Relaxed structures: Fm-3m Cu(111) on Cmce BaB2Se6(001)

15 cells of Cu(111) on 2 of BaB2Se6(001), with [2-31] along [1-10]; the film is strained by +4.9% and +0.1% in the plane and −1.5% along its normal. The learned potential PET-MAD placed the film on the substrate, for up to three pairs of terminations. DFT then relaxed up to 6 Å on each side of the interface, with the rest of the substrate held and the rest of the film rigid, and the same atoms of each slab alone.

The interface (B16Ba8Cu90Se48), relaxed in r2SCAN+rVV10:
162
Lattice="6.8294 0 0 -1.8457 12.7171 0 0 0 44.8" pbc="T T F"
Se 4.135 3.942 7.174
Se -0.202 10.3 7.174
Se 3.715 0.757 7.539
Se 0.425 3.172 7.533
Se -0.623 7.116 7.539
Se 2.917 9.531 7.533
B 3.567 2.515 8.542
B 5.671 3.95 8.541
B -0.77 8.874 8.542
B 1.333 10.308 8.541
Ba 6.807 0.021 8.908
Ba 2.469 6.38 8.908
Se 1.799 2.913 9.462
Se 5.94 5.74 9.466
Se 4.29 9.272 9.462
Se 1.602 12.098 9.466
Se 4.979 2.708 10.069
Se 0.642 9.066 10.069
Se 2.931 5.715 12.3
Se -1.407 12.073 12.3
Se 1.148 2.506 12.764
Se -0.26 6.204 12.764
Se 3.64 8.864 12.764
Se 2.232 12.562 12.764
B 1.059 0.723 13.738
Ba 4.661 3.179 13.738
B 1.433 5.636 13.738
B 3.551 7.081 13.738
Ba 0.323 9.538 13.738
B 3.925 11.995 13.738
Se 2.752 0.155 14.713
Se 1.344 3.853 14.713
Se 5.244 6.513 14.713
Se 3.836 10.211 14.713
Se 6.39 0.644 15.177
Se 2.053 7.002 15.177
Se 4.221 3.823 17.449
Se -0.116 10.182 17.449
Se 3.512 0.673 17.913
Se 0.583 3.334 17.913
Se -0.825 7.032 17.913
Se 3.075 9.693 17.913
Ba 0 0 18.888
B 3.602 2.457 18.888
B 5.72 3.902 18.888
Ba 2.492 6.359 18.888
B -0.736 8.815 18.888
B 1.382 10.26 18.888
Se 1.909 3.025 19.862
Se 5.809 5.685 19.862
Se 4.4 9.383 19.862
Se 1.471 12.044 19.862
Se 5.1 2.535 20.326
Se 0.762 8.894 20.326
Se 1.711 6.101 22.358
Se 4.537 12.505 22.697
Se 4.976 6.206 23.01
Ba 2.839 9.611 23.097
Se 1.028 12.332 23.17
Ba 0.152 3.359 23.354
Se 3.666 2.709 23.523
B 3.144 5.708 23.527
Se -0.719 9.009 23.706
B -0.825 12.287 23.998
B 3.296 1.015 24.594
B 5.401 7.351 24.676
Se 2.914 4.394 25.113
Se 1.417 1.167 25.448
Se -0.885 10.7 25.46
Se -0.01 6.333 25.748
Se 3.605 7.815 25.656
Se 4.802 0.336 25.8
Cu 3.437 4.148 27.588
Cu 0.669 7.592 27.649
Cu 5.071 8.403 27.64
Cu 2.68 9.243 27.634
Cu 0.285 10.117 27.575
Cu 4.682 10.944 27.622
Cu 2.253 11.726 27.631
Cu -0.111 12.673 27.618
Cu 6.222 0.842 27.702
Cu 3.83 1.654 27.66
Cu 1.4 2.482 27.663
Cu 5.826 3.311 27.717
Cu 1.02 4.956 27.68
Cu 5.456 5.786 27.663
Cu 3.047 6.635 27.661
Cu 3.197 0.247 29.64
Cu 2.863 2.794 29.626
Cu 2.469 5.347 29.633
Cu 2.096 7.88 29.648
Cu -0.31 8.748 29.614
Cu 4.138 9.59 29.642
Cu 1.723 10.415 29.607
Cu -0.667 11.298 29.608
Cu 3.761 12.112 29.638
Cu 0.808 1.101 29.672
Cu 5.244 1.951 29.701
Cu 0.448 3.635 29.666
Cu 4.849 4.507 29.651
Cu 0.077 6.201 29.671
Cu 4.507 7.032 29.655
Cu 4.658 0.587 31.666
Cu 2.267 1.453 31.661
Cu -0.126 2.3 31.684
Cu 4.293 3.152 31.673
Cu 1.908 3.993 31.658
Cu -0.504 4.837 31.663
Cu 3.92 5.686 31.675
Cu 1.531 6.536 31.672
Cu -0.87 7.396 31.665
Cu 3.555 8.238 31.658
Cu 1.152 9.083 31.656
Cu -1.235 9.942 31.653
Cu 3.177 10.768 31.658
Cu 0.782 11.612 31.654
Cu -1.614 12.462 31.673
Cu 1.685 0.09 33.682
Cu 6.115 0.938 33.682
Cu 3.716 1.786 33.682
Cu 1.316 2.634 33.682
Cu 5.746 3.481 33.682
Cu 3.347 4.329 33.682
Cu 0.947 5.177 33.682
Cu 5.377 6.025 33.682
Cu 2.978 6.873 33.682
Cu 0.578 7.72 33.682
Cu 5.008 8.568 33.682
Cu 2.608 9.416 33.682
Cu 0.209 10.264 33.682
Cu 4.639 11.112 33.682
Cu 2.239 11.959 33.682
Cu 3.136 0.427 35.685
Cu 0.737 1.274 35.685
Cu 5.166 2.122 35.685
Cu 2.767 2.97 35.685
Cu 0.367 3.818 35.685
Cu 4.797 4.666 35.685
Cu 2.398 5.513 35.685
Cu -0.002 6.361 35.685
Cu 4.428 7.209 35.685
Cu 2.029 8.057 35.685
Cu -0.371 8.905 35.685
Cu 4.059 9.752 35.685
Cu 1.659 10.6 35.685
Cu -0.74 11.448 35.685
Cu 3.69 12.296 35.685
Cu 4.587 0.759 37.674
Cu 2.187 1.607 37.674
Cu -0.212 2.455 37.674
Cu 4.218 3.303 37.674
Cu 1.818 4.151 37.674
Cu -0.581 4.998 37.674
Cu 3.848 5.846 37.674
Cu 1.449 6.694 37.674
Cu -0.951 7.542 37.674
Cu 3.479 8.39 37.674
Cu 1.08 9.237 37.674
Cu -1.32 10.085 37.674
Cu 3.11 10.933 37.674
Cu 0.711 11.781 37.674
Cu -1.689 12.629 37.674

The strained slab of Fm-3m Cu(111) alone (Cu90), relaxed in r2SCAN+rVV10:
90
Lattice="6.8294 0 0 -1.8457 12.7171 0 0 0 23.04" pbc="T T F"
Cu 6.196 0.772 6.531
Cu 3.795 1.62 6.531
Cu 1.395 2.469 6.53
Cu 5.824 3.314 6.53
Cu 3.424 4.164 6.529
Cu 1.026 5.013 6.529
Cu 5.456 5.859 6.529
Cu 3.058 6.708 6.53
Cu 0.66 7.556 6.529
Cu 5.089 8.401 6.53
Cu 2.689 9.25 6.531
Cu 0.291 10.101 6.529
Cu 4.718 10.945 6.53
Cu 2.318 11.793 6.529
Cu -0.08 12.644 6.53
Cu 3.216 0.258 8.519
Cu 0.817 1.107 8.52
Cu 5.246 1.953 8.52
Cu 2.844 2.801 8.519
Cu 0.443 3.65 8.518
Cu 4.874 4.497 8.519
Cu 2.473 5.344 8.519
Cu 0.075 6.195 8.517
Cu 4.507 7.04 8.519
Cu 2.107 7.887 8.52
Cu -0.291 8.738 8.518
Cu 4.138 9.583 8.52
Cu 1.738 10.429 8.521
Cu -0.662 11.281 8.518
Cu 3.767 12.127 8.517
Cu 4.661 0.595 10.52
Cu 2.263 1.443 10.52
Cu -0.137 2.292 10.52
Cu 4.293 3.138 10.52
Cu 1.891 3.986 10.52
Cu -0.508 4.836 10.519
Cu 3.921 5.683 10.519
Cu 1.521 6.529 10.52
Cu -0.877 7.379 10.519
Cu 3.553 8.226 10.52
Cu 1.154 9.072 10.521
Cu -1.245 9.922 10.52
Cu 3.184 10.769 10.52
Cu 0.784 11.617 10.52
Cu -1.616 12.465 10.519
Cu 1.679 0.082 12.519
Cu 6.108 0.93 12.519
Cu 3.709 1.778 12.519
Cu 1.309 2.626 12.519
Cu 5.739 3.473 12.519
Cu 3.34 4.321 12.519
Cu 0.94 5.169 12.519
Cu 5.37 6.017 12.519
Cu 2.971 6.864 12.519
Cu 0.571 7.712 12.519
Cu 5.001 8.56 12.519
Cu 2.602 9.408 12.519
Cu 0.202 10.256 12.519
Cu 4.632 11.104 12.519
Cu 2.232 11.951 12.519
Cu 3.129 0.419 14.522
Cu 0.73 1.266 14.522
Cu 5.16 2.114 14.522
Cu 2.76 2.962 14.522
Cu 0.36 3.81 14.522
Cu 4.79 4.658 14.522
Cu 2.391 5.505 14.522
Cu -0.009 6.353 14.522
Cu 4.421 7.201 14.522
Cu 2.022 8.049 14.522
Cu -0.378 8.897 14.522
Cu 4.052 9.744 14.522
Cu 1.653 10.592 14.522
Cu -0.747 11.44 14.522
Cu 3.683 12.288 14.522
Cu 4.58 0.751 16.511
Cu 2.18 1.599 16.511
Cu -0.219 2.447 16.511
Cu 4.211 3.295 16.511
Cu 1.811 4.143 16.511
Cu -0.588 4.99 16.511
Cu 3.841 5.838 16.511
Cu 1.442 6.686 16.511
Cu -0.957 7.534 16.511
Cu 3.472 8.382 16.511
Cu 1.073 9.229 16.511
Cu -1.327 10.077 16.511
Cu 3.103 10.925 16.511
Cu 0.704 11.773 16.511
Cu -1.696 12.621 16.511
